Relaxed structures: amorphous SiO2/HfO2 with an oxide layer of 50% Pr and 50% Sc

Each slab has the added oxide between SiO2 below and HfO2 above. Learned potentials melted, quenched and relaxed it. DFT then relaxed only its middle, for up to 12 steps.

A slab (Hf24O108Pr4Sc4Si24), relaxed in r2SCAN:
164
Lattice="10.5 0 0 0 10.5 0 0 0 29" pbc="T T F"
O 4.412 6.795 5.231
O 7.144 5.593 5.332
O 6.762 8.245 5.37
O 9.366 8.758 5.379
O 7.743 0.365 5.565
O 1.712 7.989 5.561
Si 6.051 6.814 5.746
O 9.973 4.476 5.813
O 1.966 5.513 5.767
Si 2.872 6.86 5.951
Si 7.913 9.271 5.959
O 7.751 3.126 6.109
Si 8.308 4.665 6.136
O 5.55 1.588 6.24
Si 0.274 8.526 6.199
Si 7.18 1.645 6.44
Si 0.908 4.649 6.672
O 0.64 10.018 6.69
O 3.124 0.401 6.791
O 1.903 3.441 7.195
Si 4.538 0.977 7.358
O 5.881 6.712 7.357
O 10.245 7.582 7.398
O 8.402 5.485 7.533
O 3.268 7.054 7.529
O 7.734 9.245 7.608
Si 1.796 0.036 7.661
O 4.245 4.676 7.733
O 7.498 1.3 8.018
O 0.429 5.288 8.105
Si 4.544 6.226 8.116
Si 3.195 3.532 8.207
Si 9.655 6.299 8.183
O 5.365 10.351 8.209
O 4.045 2.17 8.316
O 1.057 1.199 8.555
Si 6.973 10.341 8.567
O 2.264 9.379 8.706
O 9.57 10.104 9.627
O 2.755 3.927 9.713
O 4.718 6.494 9.663
O 9.205 6.703 9.651
Si 0.203 0.761 9.866
O 7.119 10.064 10.148
Si 2.451 9.528 10.366
O 9.989 2.055 10.489
O 2.474 8.01 10.93
Si 8.553 9.804 10.873
O 1.163 10.428 10.921
O 3.641 0.006 10.962
O 6.947 6.306 11.047
Si 5.381 6.066 11.071
Si 8.487 6.774 11.076
Si 3.39 4.066 11.181
O 4.98 4.475 11.265
O 8.561 8.337 11.534
O 3.175 2.631 11.937
O 2.606 5.317 11.929
Si 9.242 1.988 11.964
O 8.954 0.299 12.114
O 7.874 2.719 12.108
O 9.264 5.848 12.104
Si 2.958 6.984 12.139
O 4.594 7 12.122
Si 3.67 1.02 12.28
O 10.473 2.2 13.007
O 5.066 1.066 13.051
O 2.556 0.556 13.39
O 2.339 7.5 13.482
Sc 0.532 0.318 13.722
Si 9.315 5.585 13.712
Pr 6.395 2.959 13.876
O 0.392 5.43 14.004
Pr 1.68 3.503 14.149
O 8.264 4.489 14.216
O 5.502 5.314 14.304
O 10.343 9.156 14.363
O 8.875 6.914 14.573
Sc 0.765 7.401 14.648
O 3.972 2.933 14.848
O 9.082 1.063 15.131
Pr 8.066 9.332 15.151
Sc 7.15 5.749 15.434
Pr 3.993 0.722 15.505
O 1.142 1.247 15.537
O 6.289 0.485 15.843
Sc 4.367 4.694 15.767
O 10.407 3.462 15.918
Si 10.152 1.866 15.993
O 6.619 7.617 15.956
O 2.322 4.596 16.128
O 6.296 3.941 16.164
O 1.699 7.552 16.294
O 7.952 9.36 17.524
O 2.988 10.218 17.484
O 10.13 1.675 17.634
Hf 1.036 4.147 17.585
O 7.557 5.691 17.709
O 4.966 5.783 17.665
O 10.284 5.842 17.691
O 5.008 2.148 17.756
O 7.615 2.338 17.848
Hf 6.551 0.562 17.899
Hf 6.523 7.617 17.942
O 5.379 9.309 17.886
O 0.264 9.27 18.008
Hf 6.416 3.962 18.141
Hf 1.162 7.352 18.114
Hf 1.324 0.543 18.256
O 2.162 2.526 18.261
O 2.158 5.445 18.679
O 2.789 7.787 19.219
Hf 9.002 5.744 19.284
Hf 9.149 9.293 19.287
Hf 3.932 9.433 19.267
Hf 3.833 2.147 19.369
Hf 8.997 2.256 19.359
Hf 3.913 5.987 19.358
O 7.967 7.577 19.388
O 7.936 0.454 19.499
O 10.386 3.922 19.55
O 4.877 4.029 19.704
O 7.825 4.046 19.666
O 2.637 0.483 19.82
O 5.229 0.599 19.763
O 10.451 0.585 19.846
O 5.246 7.537 19.764
O 10.405 7.451 19.823
O 9.277 2.285 21.436
O 9.276 5.783 21.436
O 9.276 9.284 21.436
O 4.023 2.286 21.46
O 4.022 5.785 21.459
O 4.022 9.285 21.46
O 1.305 2.278 21.646
O 6.55 2.287 21.644
O 1.304 5.78 21.643
O 6.549 5.785 21.645
O 1.305 9.28 21.646
O 6.547 9.286 21.646
Hf 0.191 0.529 21.924
Hf 5.435 0.536 21.941
Hf 0.19 4.029 21.922
Hf 5.435 4.035 21.942
Hf 0.19 7.53 21.922
Hf 5.435 7.534 21.942
Hf 2.77 2.279 23.043
Hf 8.027 2.284 23.024
Hf 2.769 5.779 23.041
Hf 8.027 5.783 23.024
Hf 2.771 9.279 23.043
Hf 8.026 9.284 23.024
O 4.066 0.533 23.416
O 9.318 0.534 23.392
O 4.066 4.033 23.418
O 9.321 4.031 23.392
O 4.066 7.531 23.417
O 9.32 7.534 23.391
O 1.622 0.529 23.464
O 6.879 0.537 23.459
O 1.623 4.029 23.459
O 6.881 4.036 23.46
O 1.622 7.529 23.46
O 6.88 7.534 23.458

A slab (Hf24O108Pr4Sc4Si24), relaxed in r2SCAN:
164
Lattice="10.5 0 0 0 10.5 0 0 0 29" pbc="T T F"
O 4.008 6.889 5.2
O 0.987 2.714 5.338
O 1.86 5.415 5.326
O 1.375 8.033 5.384
O 0.278 0.039 5.53
O 5.607 4.732 5.57
O 6.736 7.254 5.585
O 9.162 8.438 5.738
Si 2.464 6.873 5.797
O 5.872 1.86 5.921
Si 5.41 6.345 5.894
Si 0.933 4.253 5.959
Si 0.179 8.973 6.037
O 9.908 4.815 6.065
Si 1.073 1.298 6.189
O 6.916 9.828 6.183
O 2.594 0.757 6.411
Si 6.163 3.413 6.387
O 7.766 3.491 6.406
Si 7.649 8.38 6.375
Si 6.219 0.589 6.918
Si 8.824 4.387 7.206
O 2.664 7.051 7.417
O 1.383 4.031 7.489
O 5.21 6.527 7.493
O 4.829 0.07 7.614
O 0.377 8.959 7.635
O 0.527 1.597 7.719
Si 3.307 0.58 7.866
O 5.564 3.476 7.888
O 8.032 5.595 7.885
O 7.292 1.156 8.03
O 7.77 8.082 7.986
Si 3.836 6.4 8.344
O 9.531 3.603 8.446
O 3.392 2.081 8.488
Si 0.557 3.048 8.468
O 3.46 4.846 8.466
Si 4.21 3.451 8.752
O 2.446 10.055 8.828
Si 8.036 6.828 8.924
Si 0.987 9.457 8.997
O 10.307 10.414 9.49
Si 7.075 1.549 9.669
O 3.785 7.022 9.793
O 9.413 7.044 9.769
O 1.051 2.872 9.971
O 6.917 6.726 10.039
O 5.596 1.016 10.096
O 1.097 8.344 10.21
O 7.154 3.108 10.269
O 4.451 3.27 10.348
O 8.193 0.793 10.619
Si 9.647 0.172 10.913
Si 10.206 7.804 10.945
O 2.939 1.412 11.227
Si 4.558 1.754 11.168
Si 1.473 2.128 11.388
Si 6.372 6.73 11.545
O 5.713 5.223 11.646
O 5.361 8.041 11.624
O 9.461 9.148 11.61
O 0.25 1.029 11.722
Si 6.528 3.759 11.668
Pr 2.773 7.106 11.764
O 0.271 6.855 12.084
O 5.571 2.548 12.331
O 4.775 0.296 12.351
O 1.489 3.197 12.526
Si 5.048 9.238 12.71
O 7.687 4.039 12.766
O 7.394 6.916 12.761
Pr 0.069 4.714 13.371
O 2.468 5.516 13.417
O 3.703 8.585 13.383
O 6.186 9.39 13.855
Sc 5.513 1.247 14.178
Pr 8.596 8.308 14.271
Sc 7.331 5.214 14.4
O 9.704 2.938 14.465
O 9.055 6.099 14.622
O 4.181 2.766 14.659
O 5.265 5.712 14.707
Hf 3.501 4.787 14.844
Pr 4.794 7.941 15.419
O 0.615 8.384 15.411
O 7.035 1.095 15.524
O 9.545 0.074 15.573
O 1.705 0.379 15.759
O 4.587 0.41 15.853
Hf 8.831 2.134 15.864
O 2.204 3.685 16.037
O 7.436 3.79 15.983
O 7.09 7.84 15.955
Si 0.442 9.915 16.025
Hf 3.077 1.772 16.121
O 2.857 6.499 16.082
Hf 1.404 7.365 17.114
Hf 6.223 0.605 17.301
O 5.093 2.528 17.44
O 10.139 2.622 17.394
O 5.265 9.122 17.534
O 0.401 5.758 17.597
O 8.032 5.907 17.621
O 0.405 9.341 17.606
O 5.495 5.954 17.664
Sc 1.287 3.829 17.828
Hf 6.765 4.238 17.82
Hf 6.892 7.618 17.926
O 2.5 1.896 18.079
O 7.591 1.983 18.067
O 7.749 9.721 18.081
O 2.875 7.813 18.511
O 2.92 4.346 18.912
Hf 4.04 2.595 19.143
Sc 4.148 5.864 19.144
Hf 9.408 5.866 19.111
Hf 9.478 9.285 19.128
Hf 9.237 2.444 19.174
Hf 4.165 9.161 19.176
O 8.117 4.171 19.343
O 4.982 0.606 19.398
O 8.243 7.601 19.41
O 10.168 0.643 19.646
O 0.122 4.035 19.621
O 5.393 4.132 19.611
O 0.186 7.6 19.592
O 5.375 7.679 19.662
O 4.143 2.367 21.281
O 9.394 2.37 21.27
O 4.143 5.866 21.282
O 9.397 5.872 21.267
O 4.139 9.374 21.282
O 9.393 9.38 21.267
O 1.425 2.371 21.473
O 6.671 2.368 21.475
O 1.425 5.868 21.469
O 6.671 5.871 21.468
O 1.422 9.372 21.474
O 6.669 9.371 21.469
Hf 0.309 0.623 21.755
Hf 5.555 0.62 21.765
Hf 0.31 4.119 21.752
Hf 5.558 4.119 21.762
Hf 0.312 7.62 21.751
Hf 5.557 7.62 21.762
Hf 2.895 2.367 22.867
Hf 8.149 2.369 22.858
Hf 2.894 5.865 22.865
Hf 8.147 5.871 22.852
Hf 2.893 9.369 22.868
Hf 8.146 9.371 22.854
O 4.191 0.619 23.243
O 9.442 0.623 23.23
O 4.191 4.115 23.238
O 9.442 4.121 23.223
O 4.192 7.618 23.238
O 9.444 7.623 23.22
O 1.747 0.621 23.288
O 7.001 0.618 23.287
O 1.747 4.12 23.289
O 7.002 4.123 23.283
O 1.749 7.617 23.283
O 7.003 7.622 23.282

A slab (Hf24O108Pr4Sc4Si24), relaxed in r2SCAN:
164
Lattice="10.5 0 0 0 10.5 0 0 0 29" pbc="T T F"
O 7.545 0.778 5.172
O 10.329 0.141 5.288
O 1.851 8.677 5.4
O 4.796 1.503 5.516
O 2.401 5.958 5.618
O 2.276 0.732 5.666
O 6.737 3.185 5.684
Si 8.825 0.057 5.9
Si 6.364 1.635 5.929
O 4.416 7.71 5.901
O 8.548 8.969 5.895
Si 1.202 10.078 5.993
O 6.147 5.694 6.096
Si 2.773 7.508 6.053
O 2.776 3.269 6.176
Si 3.366 1.736 6.283
O 0.393 4.509 6.632
Si 2.027 4.667 6.586
Si 6.69 4.343 6.796
O 9.346 6.672 6.837
Si 5.548 6.995 6.857
Si 8.456 7.984 7.161
O 8.212 4.478 7.339
O 8.913 0.657 7.433
Si 9.656 5.201 7.447
O 6.854 7.806 7.369
O 6.475 1.238 7.511
O 0.888 9.844 7.584
O 2.497 7.604 7.653
O 3.584 1.217 7.798
O 5.593 3.934 7.939
O 2.55 5.073 8.074
O 4.798 6.534 8.218
Si 7.773 1.135 8.495
O 9.142 8.653 8.466
Si 3.217 6.475 8.564
Si 0.05 9.358 8.886
O 8.547 2.543 9.032
O 10.115 5.268 8.995
Si 4.112 1.285 9.302
Si 5.775 3.819 9.595
O 5.391 2.222 9.708
Si 8.8 4.041 9.66
O 10.384 0.137 9.89
O 7.5 0.401 9.891
O 7.239 4.526 9.868
O 0.698 8.225 9.881
O 4.554 10.329 9.871
O 2.77 1.753 10.085
O 3.069 6.642 10.131
O 4.754 4.418 10.695
O 9.51 3.957 11.101
Si 7.451 0.978 11.44
Si 10.391 0.223 11.513
O 1.376 5.104 11.457
Si 0.388 7.884 11.451
Si 4.761 10.063 11.463
Si 2.537 6.239 11.584
Si 2.602 1.701 11.687
O 9.849 6.648 11.696
O 4.507 8.587 11.903
O 1.122 1.133 12.047
O 7.202 2.448 11.97
Si 10.335 5.085 11.961
O 6.26 0.011 12.056
O 8.989 0.815 12.058
O 3.808 0.715 12.239
Si 4.21 4.14 12.245
O 1.78 7.521 12.212
O 10.386 9.239 12.153
O 2.884 3.156 12.273
O 3.687 5.683 12.591
O 5.194 3.512 13.279
O 10.021 4.549 13.433
Sc 8.617 2.772 13.585
Sc 5.479 1.65 13.997
Pr 5.162 8.129 14.04
O 7.396 1.159 14.454
O 4.748 10.352 14.755
O 7.777 3.91 14.938
O 9.983 2.287 15.129
O 2.555 4.57 15.243
O 3.141 8.207 15.31
O 5.186 6.403 15.641
O 6.888 8.501 15.573
O 2.355 1.271 15.731
O 9.803 9.986 15.696
O 5.178 2.532 15.813
Pr 10.225 4.698 15.786
Hf 7.853 10.218 15.794
Hf 3.145 6.241 16
Hf 3.315 10.038 16.114
O 8.838 6.762 16.225
Sc 3.215 3.053 16.403
Hf 0.427 1.262 16.489
Hf 7.008 3.14 16.549
O 1.128 6.632 16.656
Sc 10.154 8.137 16.759
Hf 6.813 6.779 16.893
O 7.542 1.184 17.118
O 1.309 3.089 17.32
O 1.392 9.826 17.342
O 8.772 3.983 17.442
O 6.233 4.748 17.532
O 4.383 10.1 17.711
O 3.522 5.5 17.759
O 8.341 9.305 17.796
O 5.683 7.696 18.335
O 10.168 1.36 18.387
O 3.903 2.771 18.395
O 7.985 6.569 18.759
O 10.369 7.878 18.866
Hf 8.257 0.862 18.987
Pr 1.394 6.065 18.987
Hf 4.671 4.438 19.074
O 7.429 2.579 19.235
Hf 8.172 4.502 19.278
O 2.764 8.053 19.283
Hf 4.678 9.029 19.291
Hf 1.265 9.42 19.319
Hf 8.383 8.339 19.52
Pr 1.821 2.445 19.556
O 6.688 9.944 19.861
O 2.753 0.125 19.963
O 10.031 4.881 19.958
O 9.765 10.034 20.032
O 2.894 4.669 20.054
O 6.336 4.979 20.073
O 1.185 3.608 21.617
O 4.686 3.607 21.615
O 8.188 3.609 21.613
O 1.178 8.859 21.61
O 4.687 8.857 21.61
O 8.197 8.859 21.61
O 1.185 0.886 21.804
O 4.686 0.883 21.806
O 8.188 0.886 21.801
O 1.184 6.133 21.806
O 4.685 6.132 21.807
O 8.186 6.135 21.802
Hf 2.933 5.018 22.1
Hf 6.436 5.019 22.097
Hf 9.934 5.016 22.097
Hf 2.933 10.272 22.093
Hf 6.439 10.27 22.091
Hf 9.936 10.267 22.095
Hf 1.185 2.352 23.199
Hf 4.687 2.354 23.196
Hf 8.188 2.353 23.195
Hf 1.183 7.606 23.194
Hf 4.686 7.605 23.193
Hf 8.188 7.605 23.193
O 2.936 1.206 23.62
O 6.437 1.205 23.619
O 9.936 1.202 23.622
O 2.936 3.647 23.572
O 6.438 3.647 23.568
O 9.932 3.645 23.571
O 2.934 6.458 23.622
O 6.436 6.457 23.62
O 9.933 6.453 23.622
O 2.932 8.898 23.561
O 6.438 8.897 23.561
O 9.937 8.896 23.573

A slab (Hf24O108Pr4Sc4Si24), relaxed in r2SCAN:
164
Lattice="10.5 0 0 0 10.5 0 0 0 29" pbc="T T F"
O 3.939 5.173 5.339
O 6.318 6.711 5.316
O 8.316 8.392 5.495
O 9.181 1.003 5.636
O 1.421 1.264 5.57
O 1.202 4.577 5.635
O 3.978 0.631 5.771
O 8.992 4.563 5.833
O 10.44 6.802 5.843
O 5.67 9.144 5.803
O 0.269 9.429 5.771
O 6.534 1.057 5.995
Si 5.37 5.598 6.008
Si 6.825 8.054 6.078
Si 0.126 0.5 6.154
O 6.305 4.277 6.165
Si 2.709 4.539 6.227
Si 9.786 8.22 6.201
Si 10.389 5.257 6.316
Si 5.329 0.082 6.445
Si 2.78 1.459 6.439
O 3.137 3.019 6.524
Si 7.97 1.132 6.718
Si 7.769 4.099 6.823
O 8.038 2.604 7.353
O 4.993 6.322 7.409
O 2.613 5.385 7.611
O 7.034 8.044 7.707
O 0.086 0.824 7.766
O 9.595 8.329 7.817
O 8.042 10.459 7.83
O 2.591 0.856 7.94
O 10.423 5.112 7.95
O 5.168 0.045 8.069
O 7.86 4.992 8.173
Si 8.206 8.943 8.395
Si 3.793 6.082 8.452
Si 1.27 0.757 8.867
Si 9.235 4.966 9.042
O 4.438 2.287 9.404
O 4.476 4.951 9.433
O 3.174 7.216 9.381
Si 5.167 0.83 9.491
O 0.966 2.07 9.724
O 9.101 6.35 9.913
O 1.598 10.065 9.919
O 8.375 8.898 9.999
O 6.591 0.838 10.173
O 9.495 3.897 10.247
Si 4.26 3.634 10.306
O 4.232 10.396 10.536
O 2.618 3.778 10.714
Si 9.078 7.645 10.879
Si 1.637 2.568 11.077
Si 2.727 10.301 11.068
Pr 1.984 6.709 11.231
O 0.031 7.871 11.46
O 5.014 3.558 11.675
O 2.31 1.242 11.813
Si 9.524 3.683 11.881
O 7.948 7.755 12.057
Pr 6.878 10.188 12.116
O 0.547 2.986 12.188
O 2.632 9.091 12.16
O 8.493 2.595 12.406
O 9.571 5.044 12.744
O 6.536 5.65 12.89
O 3.062 5.749 12.956
Sc 4.794 4.703 13.262
Si 7.082 7.068 13.286
O 5.995 8.304 13.492
O 6.192 1.428 13.627
Si 2.458 9.476 13.798
O 8.47 10.439 13.78
Sc 1.27 1.526 14.047
O 0.947 10.011 14.016
O 3.453 0.212 14.119
Hf 8.067 1.889 14.237
O 3.987 3.395 14.597
O 8.126 7.019 14.566
Hf 9.466 5.372 14.739
O 2.875 8.196 14.658
O 10.109 1.912 14.883
Sc 4.705 1.622 15.035
O 0.724 4.232 14.984
O 0.268 6.865 15.045
O 8.093 3.805 15.079
O 4.91 6.284 15.078
Sc 4.841 8.443 15.118
Pr 2.395 5.822 15.19
Pr 9.639 8.908 15.191
O 5.489 10.192 15.875
O 1.857 1.507 15.997
O 7.02 1.701 16.224
Hf 0.526 2.981 16.543
Si 5.223 6.139 16.669
Si 6.691 0.2 16.829
O 7.945 9.646 16.816
Hf 7.717 3.673 17.126
O 9.316 5.005 17.07
O 6.485 5.272 17.053
O 5.105 7.744 17.059
O 3.829 5.495 17.234
O 4.216 1.75 17.316
O 9.36 2.258 17.399
O 10.22 8.641 17.671
O 1.311 4.737 17.805
O 2.674 9.156 17.839
Hf 2.553 0.728 17.869
O 1.345 2.316 18.328
O 6.199 0.18 18.384
O 6.775 2.988 18.723
Hf 8.34 8.86 18.723
Hf 10.17 5.441 18.922
Hf 4.841 8.77 18.936
Hf 2.92 5.32 18.962
O 6.627 8.072 19.042
Hf 1.126 8.65 19.048
Hf 5.174 2.013 19.068
Hf 10.135 1.684 19.18
O 1.065 0.134 19.28
O 1.318 6.654 19.338
O 3.916 0.204 19.524
O 3.836 7.128 19.548
O 9.129 7.107 19.507
O 8.898 0.093 19.564
O 3.793 3.573 19.552
O 9.459 3.651 19.579
O 5.155 1.843 21.197
O 10.404 1.842 21.195
O 5.155 5.348 21.197
O 10.405 5.352 21.193
O 5.155 8.849 21.197
O 10.407 8.849 21.194
O 2.627 1.853 21.39
O 7.877 1.853 21.39
O 2.628 5.352 21.391
O 7.876 5.352 21.389
O 2.627 8.851 21.39
O 7.879 8.851 21.39
Hf 3.743 0.102 21.68
Hf 8.993 0.102 21.678
Hf 3.742 3.602 21.683
Hf 8.991 3.603 21.68
Hf 3.743 7.103 21.68
Hf 8.993 7.102 21.678
Hf 1.157 1.849 22.779
Hf 6.407 1.849 22.781
Hf 1.156 5.351 22.779
Hf 6.408 5.351 22.781
Hf 1.157 8.85 22.779
Hf 6.409 8.85 22.78
O 10.364 3.603 23.149
O 2.304 0.101 23.203
O 5.115 0.102 23.152
O 7.556 0.101 23.203
O 10.364 0.102 23.151
O 2.305 3.601 23.207
O 5.114 3.601 23.154
O 7.555 3.603 23.206
O 2.305 7.101 23.204
O 5.114 7.105 23.153
O 7.556 7.099 23.205
O 10.364 7.103 23.151

A slab (Hf24O108Pr4Sc4Si24), relaxed in r2SCAN:
164
Lattice="10.5 0 0 0 10.5 0 0 0 29" pbc="T T F"
O 1.486 5.811 5.118
O 1.448 0.438 5.411
O 2.027 2.975 5.374
O 0.643 8.482 5.474
O 9.312 0.175 5.792
O 3.98 1.221 5.789
Si 1.259 4.335 5.831
O 10.128 4.132 5.87
O 6.756 0.891 5.955
Si 1.515 7.2 6.027
O 5.111 9.277 6.035
Si 0.287 9.986 6.033
Si 2.407 1.551 6.107
O 3.102 7.544 6.24
Si 5.26 0.381 6.36
Si 8.188 0.898 6.766
Si 4.492 8.036 6.918
O 7.865 5.227 7.047
O 8.543 2.497 7.093
Si 9.067 4.085 7.126
O 5.612 6.841 7.114
O 1.867 4.511 7.334
O 0.76 6.857 7.433
O 2.063 1.444 7.738
O 0.387 9.993 7.657
Si 6.961 6.324 7.913
O 5.217 0.581 7.96
O 8.077 10.421 8.112
Si 0.943 5.465 8.254
O 7.754 7.709 8.345
O 10.018 4.666 8.377
O 4.125 8.691 8.375
Si 0.948 0.635 8.658
Si 7.738 9.153 9.05
Si 4.861 9.972 9.068
O 10.133 1.442 9.231
O 6.552 5.487 9.201
O 1.769 5.299 9.648
O 6.274 9.455 9.688
O 1.728 0.316 10.053
O 2.969 2.707 10.065
O 8.88 9.037 10.178
O 4.313 4.963 10.294
O 4.176 0.198 10.359
Si 2.857 4.306 10.393
Si 5.759 5.636 10.607
Si 2.921 1.215 10.748
Si 9.661 1.841 10.756
O 8.333 2.803 10.792
O 5.768 7.123 11.144
O 0.386 2.577 11.462
O 9.261 0.567 11.717
O 6.651 4.769 11.66
Si 8.903 9.5 11.729
O 2.386 4.386 11.953
Si 7.776 3.68 12.064
O 1.217 6.617 12.28
O 2.945 1.412 12.353
O 10.152 8.664 12.435
O 7.602 8.97 12.494
O 9.018 4.62 12.628
Pr 4.964 8.552 12.698
Sc 0.375 3.785 12.941
Si 2.449 5.711 12.944
O 3.77 6.524 13.041
Si 1.09 8.091 12.95
O 2.412 9.003 12.965
O 7.103 2.785 13.204
Pr 8.201 6.858 13.369
O 4.952 0.537 13.84
Si 3.513 1.31 13.901
O 1.772 4.921 14.222
O 6.237 6.946 14.349
O 10.141 2.745 14.454
O 3.962 2.729 14.613
O 0.937 7.779 14.554
O 2.407 0.559 14.828
Hf 6.31 1.89 14.798
O 7.528 0.427 14.978
O 4.398 8.463 15.128
Sc 2.495 9.097 15.154
O 9.433 5.916 15.291
O 8.845 8.822 15.349
Si 5.123 7.04 15.55
Pr 9.793 0.64 15.57
Sc 3.024 4.207 15.722
O 4.181 5.772 15.764
Hf 9.634 4.057 15.936
O 7.852 3.019 15.963
Hf 10.124 7.642 16.194
O 0.823 9.399 16.434
O 1.014 3.531 16.559
O 5.874 1.47 16.836
Pr 6.847 9.655 16.843
O 5.952 7.4 16.935
O 3.397 3.906 17.739
O 0.953 6.991 17.66
O 8.592 7.693 17.733
O 3.175 8.547 17.67
O 8.373 0.856 17.759
O 0.454 1.064 17.836
O 8.851 4.449 17.837
Hf 7.125 2.643 17.918
O 6.125 4.4 17.971
O 3.002 0.998 18.054
Sc 6.97 6.155 18.234
Hf 1.743 9.887 18.195
Hf 1.713 2.696 18.318
O 1.106 4.616 18.876
Si 1.319 6.204 19.001
O 5.386 9.718 19.047
Hf 4.527 4.271 19.311
Hf 4.195 8.073 19.317
Hf 9.508 0.877 19.441
O 5.555 2.461 19.416
O 5.237 6.307 19.373
O 0.156 9.521 19.401
Hf 4.333 0.889 19.547
Hf 9.689 4.363 19.646
Hf 9.258 8.034 19.59
O 0.201 2.575 19.771
O 8.199 2.695 19.821
O 2.699 6.485 19.797
O 3.026 2.735 20.006
O 8.043 6.232 19.968
O 0.048 6.418 19.991
O 2.898 9.703 20.005
O 8.178 9.72 19.996
O 4.029 0.973 21.63
O 9.276 0.983 21.618
O 4.033 4.476 21.627
O 9.278 4.48 21.621
O 4.034 7.968 21.632
O 9.281 7.977 21.622
O 1.502 0.969 21.814
O 6.749 0.983 21.821
O 1.503 4.468 21.815
O 6.751 4.485 21.826
O 1.507 7.967 21.82
O 6.751 7.98 21.825
Hf 2.619 2.72 22.107
Hf 7.864 2.733 22.106
Hf 2.621 6.216 22.11
Hf 7.867 6.232 22.11
Hf 2.619 9.72 22.112
Hf 7.864 9.732 22.105
Hf 0.029 0.971 23.201
Hf 5.281 0.978 23.215
Hf 0.03 4.469 23.205
Hf 5.28 4.479 23.217
Hf 0.031 7.969 23.206
Hf 5.282 7.976 23.219
O 1.178 2.717 23.628
O 3.986 2.728 23.584
O 6.429 2.73 23.637
O 9.237 2.728 23.578
O 1.176 6.216 23.629
O 3.983 6.22 23.592
O 6.428 6.232 23.643
O 9.235 6.227 23.583
O 1.174 9.719 23.629
O 3.983 9.726 23.591
O 6.426 9.73 23.634
O 9.233 9.732 23.576

A slab (Hf24O108Pr4Sc4Si24), relaxed in r2SCAN:
164
Lattice="10.5 0 0 0 10.5 0 0 0 29" pbc="T T F"
O 3.78 10.468 5.128
O 1.109 0.936 5.207
O 9.047 0.356 5.418
O 6.567 9.819 5.387
O 8.426 7.992 5.545
Si 2.573 0.771 5.888
Si 8.095 9.594 5.919
Si 10.237 1.318 6.042
O 6.473 6.124 6.044
O 10.096 2.97 6.052
Si 5.128 10.182 6.052
O 3.135 2.263 6.226
O 8.878 5.301 6.291
Si 7.968 6.648 6.401
O 5.051 3.951 6.572
O 5.435 1.147 6.734
O 4.681 8.892 6.937
Si 4.541 2.48 7.022
Si 9.962 4.317 7.014
Si 5.628 5.337 7.195
O 0.673 5.413 7.294
O 2.347 10.496 7.323
O 8.275 9.634 7.532
O 10.433 0.871 7.597
O 2.32 7.533 7.712
O 4.578 6.407 7.802
O 7.896 7.128 7.97
Si 3.906 7.888 7.951
Si 0.96 6.769 8.188
O 10.276 7.886 8.175
Si 1.273 0.52 8.428
O 6.603 4.826 8.393
O 9.624 3.639 8.461
Si 8.754 8.41 8.484
O 4.354 2.448 8.629
O 1.861 1.898 9.073
O 3.978 8.494 9.458
Si 3.157 2.668 9.686
Si 9.056 2.821 9.665
O 1.106 6.205 9.709
O 0.822 10.107 9.659
O 2.758 4.211 9.886
Si 6.87 4.774 10.015
O 8.303 8.519 10.003
O 7.682 3.309 10.198
O 9.773 1.643 10.341
O 5.93 7.254 10.399
O 7.967 5.867 10.523
Si 2.12 5.453 10.738
Si 7.481 7.404 10.901
Si 4.445 7.763 10.858
Si 0.182 0.349 10.98
O 3.772 2.012 11.001
O 5.62 4.576 11.025
O 3.32 6.554 11.101
O 1.35 1.107 11.785
O 9.77 9.928 11.813
O 5.835 0.673 12.178
O 1.561 4.953 12.157
Si 4.589 1.643 12.318
O 4.586 8.518 12.257
O 7.595 7.924 12.395
Si 5.484 4.562 12.685
O 1.127 7.623 12.697
O 5.053 3.018 13.106
Sc 6.426 9.506 13.05
O 6.984 4.786 13.224
Si 1.816 0.952 13.335
O 4.472 5.598 13.334
O 3.472 1.06 13.386
Hf 2.686 6.736 13.42
Sc 10.148 8.725 13.368
O 1.333 10.044 13.925
Sc 0.542 4.265 14.086
O 8.274 9.922 14.067
O 1.186 2.179 14.174
O 9.315 5.267 14.338
Si 7.726 5.121 14.63
O 1.879 5.483 14.77
O 3.209 7.895 15.02
O 6.004 10.097 15.067
O 0.076 8.084 15.251
O 7.17 6.46 15.38
Si 7.614 10.273 15.495
Pr 4.707 1.837 15.599
O 7.468 3.875 15.669
Hf 1.652 9.135 15.842
O 2.974 0.35 16.147
O 2.928 3.162 16.065
O 0.077 3.516 16.069
Pr 5.218 7.514 16.239
O 8.015 1.155 16.308
O 0.297 0.097 16.417
Hf 1.284 1.874 16.389
O 8.01 9.182 16.634
Sc 2.348 4.999 16.717
Pr 9.207 7.019 16.793
Hf 8.741 3.19 17.076
O 4.132 5.785 17.491
O 0.831 6.088 17.472
O 4.959 1.443 17.844
O 2.303 8.823 17.762
O 4.993 9.03 17.91
Hf 9.153 10.405 17.943
O 10.04 1.837 17.989
O 9.092 4.913 18.127
O 2.188 1.676 18.206
O 10.13 8.705 18.157
Hf 3.459 10.475 18.322
O 7.221 7.3 18.497
O 7.395 2.963 18.633
O 2.221 4.286 18.791
O 7.359 10.496 19.1
Hf 0.505 5.295 19.31
Hf 6.076 1.701 19.431
Hf 3.723 5.439 19.434
Hf 6.204 8.751 19.431
Pr 7.189 5.217 19.544
Hf 1.131 8.498 19.494
Hf 0.814 1.629 19.623
O 2.219 6.754 19.756
O 2.127 10.301 19.843
O 10.07 0.067 19.938
O 5.02 3.68 19.96
O 5.087 6.914 20.038
O 4.882 10.498 20.027
O 10.37 3.448 20.076
O 10.114 6.956 20.065
O 0.94 1.731 21.659
O 6.194 1.732 21.665
O 0.944 5.228 21.657
O 6.193 5.233 21.666
O 0.943 8.729 21.659
O 6.196 8.729 21.663
O 3.668 1.734 21.861
O 8.914 1.733 21.853
O 3.666 5.235 21.86
O 8.916 5.235 21.852
O 3.665 8.736 21.861
O 8.918 8.733 21.853
Hf 4.782 3.486 22.15
Hf 10.03 3.483 22.139
Hf 10.032 6.984 22.14
Hf 10.031 10.484 22.141
Hf 4.78 6.986 22.151
Hf 4.782 10.484 22.152
Hf 2.195 1.733 23.245
Hf 7.448 1.731 23.247
Hf 2.194 5.231 23.246
Hf 7.449 5.234 23.247
Hf 2.193 8.732 23.247
Hf 7.45 8.73 23.247
O 0.901 3.484 23.613
O 6.154 3.486 23.622
O 0.9 6.983 23.614
O 6.154 6.988 23.621
O 0.902 10.483 23.614
O 6.156 10.482 23.622
O 3.342 3.484 23.673
O 8.595 3.484 23.666
O 3.34 6.984 23.674
O 8.597 6.982 23.67
O 3.341 10.484 23.676
O 8.597 10.482 23.668
